Relaxed surfaces of Cs2SbF5 (Cmcm)

Miller indices refer to the conventional cell with roughly a = 6.6 Å, b = 14.2 Å, c = 7.2 Å. A slab's termination, or an adsorbate's site, needn't be the most stable one. Unless it was free, the lattice is the bulk crystal's, which may come from another functional.

A (101) slab (20 Cs, 50 F and 10 Sb atoms), relaxed in r2SCAN+rVV10 with the first 16 atoms held:
80
Lattice="9.7035 0 0 0 13.9214 0 0 0 26.7965" pbc="T T F"
F 8.435 8.552 13.028
F 3.584 12.33 13.028
F 8.201 1.591 13.281
F 3.349 5.369 13.281
Cs 1.303 0.783 13.398
Sb 6.154 1.203 13.398
F 6.154 3.17 13.398
F 1.303 3.791 13.398
Sb 1.303 5.758 13.398
Cs 6.154 6.178 13.398
Cs 1.303 10.284 13.398
Cs 6.154 10.598 13.398
F 4.108 1.591 13.515
F 8.96 5.369 13.515
F 3.874 8.552 13.768
F 8.725 12.33 13.768
F 0.992 3.226 8.305
F 5.844 3.735 8.305
F 2.838 8.595 8.344
F 7.69 12.287 8.344
Cs 5.951 0.624 8.389
Cs 1.099 6.337 8.389
Sb 1.107 1.313 8.52
Sb 5.958 5.648 8.52
F 3.085 1.681 8.679
F 7.936 5.28 8.679
Cs 5.76 10.254 8.691
Cs 0.908 10.628 8.691
F 8.816 1.496 8.948
F 3.965 5.465 8.948
F 8.345 8.437 8.944
F 3.493 12.445 8.944
F 1.186 1.48 10.465
F 6.038 5.48 10.465
Cs 3.493 7.821 10.934
F 0.713 8.579 10.903
F 5.565 12.303 10.903
Cs 8.345 13.062 10.934
Cs 3.664 3.365 11.048
Cs 8.516 3.595 11.048
Sb 8.405 8.105 10.985
F 8.318 10.072 10.952
F 3.467 10.811 10.952
Sb 3.553 12.777 10.985
F 6.33 8.427 11.087
F 1.478 12.455 11.087
F 6.132 1.598 11.34
F 1.28 5.362 11.34
F 6.177 1.598 15.456
F 1.325 5.362 15.456
Cs 8.645 3.365 15.748
Cs 3.793 3.595 15.748
F 5.979 8.427 15.709
F 1.127 12.455 15.709
Sb 3.904 8.105 15.811
F 3.99 10.072 15.844
F 8.842 10.811 15.844
Sb 8.756 12.777 15.811
Cs 8.815 7.821 15.863
F 1.892 8.579 15.893
F 6.744 12.303 15.893
Cs 3.964 13.062 15.863
F 1.419 1.48 16.331
F 6.271 5.48 16.331
F 3.493 1.496 17.849
F 8.344 5.465 17.849
F 3.964 8.437 17.853
F 8.815 12.445 17.853
F 9.224 1.681 18.118
F 4.372 5.28 18.118
Cs 6.549 10.254 18.105
Cs 1.697 10.628 18.105
Sb 1.499 1.313 18.277
Sb 6.351 5.648 18.277
Cs 6.358 0.624 18.407
Cs 1.506 6.337 18.407
F 1.613 3.226 18.492
F 6.465 3.735 18.492
F 9.471 8.595 18.452
F 4.619 12.287 18.452

A (101) slab (20 Cs, 50 F and 10 Sb atoms), relaxed in r2SCAN+rVV10 with the first 40 atoms held:
80
Lattice="9.7035 0 0 0 13.9214 0 0 0 30.1558" pbc="T T F"
Cs 3.549 3.323 12.659
Cs 8.401 3.638 12.659
Cs 3.549 7.743 12.659
Sb 8.401 8.163 12.659
F 8.401 10.131 12.659
F 3.549 10.751 12.659
Sb 3.549 12.719 12.659
Cs 8.401 13.139 12.659
F 6.354 8.552 12.776
F 1.503 12.33 12.776
F 6.12 1.591 13.028
F 1.268 5.369 13.028
F 8.435 8.552 14.708
F 3.584 12.33 14.708
F 8.201 1.591 14.961
F 3.349 5.369 14.961
Cs 1.303 0.783 15.078
Sb 6.154 1.203 15.078
F 6.154 3.17 15.078
F 1.303 3.791 15.078
Sb 1.303 5.758 15.078
Cs 6.154 6.178 15.078
Cs 1.303 10.284 15.078
Cs 6.154 10.598 15.078
F 4.108 1.591 15.195
F 8.96 5.369 15.195
F 3.874 8.552 15.448
F 8.725 12.33 15.448
F 6.189 1.591 17.127
F 1.337 5.369 17.127
F 5.954 8.552 17.38
F 1.103 12.33 17.38
Cs 8.76 3.323 17.497
Cs 3.908 3.638 17.497
Cs 8.76 7.743 17.497
Sb 3.908 8.163 17.497
F 3.908 10.131 17.497
F 8.76 10.751 17.497
Sb 8.76 12.719 17.497
Cs 3.908 13.139 17.497
F 0.814 2.406 8.5
F 5.666 4.555 8.5
Cs 5.873 1.674 9.398
Cs 1.021 5.286 9.398
Sb 1.042 1.239 10.132
Sb 5.894 5.722 10.132
F 3.047 1.699 10.173
F 7.898 5.262 10.173
F 8.651 1.323 10.483
F 3.799 5.637 10.483
Cs 5.862 10.268 10.535
Cs 1.01 10.614 10.535
F 8.353 8.692 10.617
F 3.502 12.19 10.617
F 0.954 3.046 10.921
F 5.806 3.914 10.921
F 1.134 0.983 12.212
F 5.985 5.978 12.212
F 0.762 8.632 12.562
F 5.614 12.25 12.562
F 1.843 8.632 17.593
F 6.695 12.25 17.593
F 1.472 0.983 17.944
F 6.323 5.978 17.944
F 1.651 3.046 19.235
F 6.503 3.914 19.235
F 3.955 8.692 19.538
F 8.807 12.19 19.538
Cs 6.447 10.268 19.621
Cs 1.596 10.614 19.621
F 3.658 1.323 19.673
F 8.51 5.637 19.673
Sb 1.563 1.239 20.024
F 9.262 1.699 19.983
F 4.411 5.262 19.983
Sb 6.415 5.722 20.024
Cs 6.436 1.674 20.758
Cs 1.584 5.286 20.758
F 1.791 2.406 21.656
F 6.643 4.555 21.656

A (101) slab (32 Cs, 80 F and 16 Sb atoms), relaxed in r2SCAN+rVV10 with the first 40 atoms held:
128
Lattice="9.7035 0 0 0 13.9214 0 0 0 34.0541" pbc="T T F"
F 4.108 1.591 13.515
F 8.96 5.369 13.515
F 3.874 8.552 13.768
F 8.725 12.33 13.768
F 6.189 1.591 15.448
F 1.337 5.369 15.448
F 5.954 8.552 15.7
F 1.103 12.33 15.7
Cs 8.76 3.323 15.817
Cs 3.908 3.638 15.817
Cs 8.76 7.743 15.817
Sb 3.908 8.163 15.817
F 3.908 10.131 15.817
F 8.76 10.751 15.817
Sb 8.76 12.719 15.817
Cs 3.908 13.139 15.817
F 1.862 8.552 15.935
F 6.713 12.33 15.935
F 1.627 1.591 16.187
F 6.479 5.369 16.187
F 3.942 8.552 17.867
F 8.794 12.33 17.867
F 3.708 1.591 18.119
F 8.56 5.369 18.119
Cs 6.513 0.783 18.237
Sb 1.662 1.203 18.237
F 1.662 3.17 18.237
F 6.513 3.791 18.237
Sb 6.513 5.758 18.237
Cs 1.662 6.178 18.237
Cs 6.513 10.284 18.237
Cs 1.662 10.598 18.237
F 9.319 1.591 18.354
F 4.467 5.369 18.354
F 9.084 8.552 18.606
F 4.232 12.33 18.606
F 1.696 1.591 20.286
F 6.548 5.369 20.286
F 1.462 8.552 20.539
F 6.313 12.33 20.539
F 1.001 3.228 8.309
F 5.853 3.733 8.309
Cs 5.955 0.631 8.395
Cs 1.104 6.329 8.395
F 2.833 8.606 8.352
F 7.685 12.276 8.352
Sb 1.115 1.316 8.53
Sb 5.967 5.644 8.53
F 3.094 1.684 8.697
F 7.945 5.277 8.697
Cs 5.741 10.257 8.694
Cs 0.89 10.625 8.694
F 8.824 1.496 8.953
F 3.972 5.465 8.953
F 8.337 8.449 8.964
F 3.485 12.433 8.964
F 1.191 1.482 10.474
F 6.043 5.479 10.474
Cs 3.489 7.818 10.93
F 0.705 8.575 10.922
F 5.557 12.307 10.922
Cs 8.34 13.065 10.93
Sb 8.395 8.105 10.998
F 8.323 10.072 10.992
F 3.471 10.81 10.992
Sb 3.544 12.777 10.998
Cs 3.673 3.367 11.08
Cs 8.525 3.594 11.08
F 6.324 8.439 11.077
F 1.472 12.443 11.077
F 6.157 1.574 11.33
F 1.306 5.387 11.33
F 8.385 8.53 13.061
F 3.533 12.353 13.061
F 8.204 1.592 13.322
F 3.352 5.368 13.322
Cs 1.291 0.749 13.408
Sb 6.16 1.195 13.394
F 6.151 3.168 13.369
F 1.299 3.792 13.369
Sb 1.308 5.766 13.394
Cs 6.143 6.212 13.408
Cs 1.293 10.295 13.396
Cs 6.144 10.587 13.396
Cs 4.279 7.71 20.646
Cs 9.13 13.173 20.646
Cs 4.277 3.335 20.658
Cs 9.129 3.626 20.658
Sb 9.113 8.156 20.661
F 7.069 8.553 20.732
F 9.123 10.129 20.685
F 4.271 10.753 20.685
F 2.217 12.329 20.732
Sb 4.261 12.726 20.661
F 6.888 1.569 20.993
F 2.036 5.392 20.993
F 9.116 8.535 22.724
F 4.264 12.347 22.724
F 8.949 1.478 22.977
F 4.097 5.483 22.977
Cs 1.897 10.328 22.974
Cs 6.748 10.554 22.974
Cs 2.081 0.857 23.124
Sb 6.878 1.144 23.056
F 4.865 1.615 23.132
F 6.95 3.111 23.062
F 2.099 3.849 23.062
F 0.013 5.346 23.132
Sb 2.026 5.816 23.056
Cs 6.933 6.104 23.124
F 4.378 8.443 23.58
F 9.23 12.439 23.58
F 6.936 1.488 25.09
F 2.084 5.472 25.09
F 6.449 8.457 25.101
F 1.597 12.425 25.101
Cs 9.532 3.296 25.36
Cs 4.68 3.664 25.36
F 2.476 8.645 25.358
F 7.328 12.237 25.358
Sb 4.454 8.277 25.524
Sb 9.306 12.605 25.524
F 2.736 1.645 25.702
F 7.588 5.316 25.702
Cs 9.318 7.592 25.659
F 4.569 10.188 25.745
F 9.42 10.694 25.745
Cs 4.466 13.29 25.659
